Relaxed structures from a DFT study of the aqueous cleavage of the Si-N bond of Si(OH)3-NHSiH3 (a cluster model of silicon nitride) by H2SO4; 3 further explicit waters, its parts already together

They can include metastable forms and fragments. Learned potentials proposed many of the starting structures.

The reactants' complex (15 H, 1 N, 10 O, 1 S and 2 Si atoms, singlet), relaxed in B3LYP-D4 in a continuum of water:
29
pbc="F F F"
O -1.14 -1.277 1.607
Si -1.346 -1.516 0.027
O -0.208 -2.319 -0.775
O -2.741 -2.283 -0.282
N -1.45 0.141 -0.746
Si -2.664 0.425 -2.086
O -1.04 2.129 1.27
S 0.261 2.04 1.933
O 0.56 0.64 2.307
O 1.364 2.454 0.873
O 0.449 2.974 3.021
O 2.856 -0.835 1.85
O 2.275 -1.391 -0.703
O 1.182 0.988 -1.283
H -0.504 -0.584 1.932
H 0.749 -2.025 -0.752
H -3.525 -2.129 0.267
H -1.582 0.86 0.001
H -2.435 -0.638 -3.081
H -2.36 1.767 -2.617
H -3.998 0.354 -1.466
H -0.495 0.397 -1.11
H 3.651 -0.292 1.963
H 2.104 -0.239 2.066
H 1.714 0.153 -1.204
H 2.987 -1.862 -1.162
H 1.315 1.89 0.028
H 1.442 1.416 -2.113
H 2.58 -1.24 0.235

The products' complex (15 H, 1 N, 10 O, 1 S and 2 Si atoms, singlet), relaxed in B3LYP-D4 in a continuum of water:
29
pbc="F F F"
O -1.459 2.779 -0.936
Si -0.149 1.827 -0.75
O 0.131 0.954 -2.085
O 1.016 2.851 -0.312
N -1.654 -2.085 0.038
Si -3.096 -1.141 -0.587
O -0.925 -0.626 2.378
S -0.127 0.533 1.997
O -0.438 0.67 0.435
O 1.314 0.272 2.084
O -0.524 1.777 2.623
O 0.581 -1.637 -1.598
O 2.509 -1.505 0.271
O 3.22 1.919 0.861
H -2.251 2.404 -1.349
H 3.295 -1.036 -0.046
H 1.886 2.537 0.062
H -1.334 -1.703 0.953
H -3.977 -2.135 -1.227
H -2.57 -0.164 -1.553
H -3.715 -0.509 0.591
H 0.318 -0.02 -1.985
H -0.829 -2.026 -0.612
H -1.861 -3.082 0.182
H 1.345 -1.636 -0.958
H 0.825 -2.24 -2.316
H 2.115 -0.906 0.942
H 2.707 1.349 1.472
H 3.646 2.582 1.426

An intermediate (15 H, 1 N, 10 O, 1 S and 2 Si atoms, singlet), relaxed in B3LYP-D4 in a continuum of water:
29
pbc="F F F"
O 0.548 0.312 -1.025
Si 1.262 0.302 0.497
O 2.89 0.518 0.7
O 0.279 -0.171 1.758
N 1.672 -1.589 0.174
Si 2.383 -2.028 -1.438
O -1.198 2.207 1.792
S -0.354 2.86 0.783
O -0.926 2.722 -0.575
O -0.009 4.233 1.107
O 0.994 2.071 0.757
O -3.096 1.18 -1.121
O -1.774 -0.977 -1.219
O -1.74 -1.977 1.135
H 0.173 1.178 -1.278
H 3.165 1.429 0.879
H -0.846 -0.593 -1.244
H 0.817 -2.143 0.313
H 1.252 -2.279 -2.349
H 3.238 -0.919 -1.893
H 3.179 -3.258 -1.234
H -3.735 1.205 -0.391
H -0.264 0.563 2.113
H -2.388 -0.135 -1.184
H -2.371 1.805 -0.863
H -1.845 -1.429 -0.293
H 2.298 -1.894 0.929
H -2.546 -1.82 1.653
H -1.057 -1.374 1.514
